Relaxed structures: CaI2 on PtSTe

In the stack, the two sheets are strained by up to about 3% to share a cell.

The stack (Ca3I6Pt4S4Te4), relaxed in r2SCAN+rVV10:
21
Lattice="7.638 0 0 -3.819 6.6147 0 0 0 24.0788" pbc="T T F"
S 0.005 2.205 7.035
S 3.82 2.205 7.036
S -1.911 5.509 7.036
S 1.906 5.515 7.035
Pt 3.816 0 8.214
Pt 7.637 0 8.211
Pt -1.906 3.305 8.212
Pt 1.91 3.31 8.212
Te 1.904 1.108 9.61
Te 5.724 1.097 9.614
Te 0.001 4.411 9.619
Te 3.828 4.408 9.604
I 2.863 0.164 13.495
I -0.96 2.38 13.49
I 2.845 4.581 13.505
Ca 0.309 0.171 15.31
Ca 4.13 2.375 15.311
Ca 0.309 4.579 15.315
I 5.402 0.172 17.109
I 1.583 2.373 17.109
I -2.237 4.58 17.108
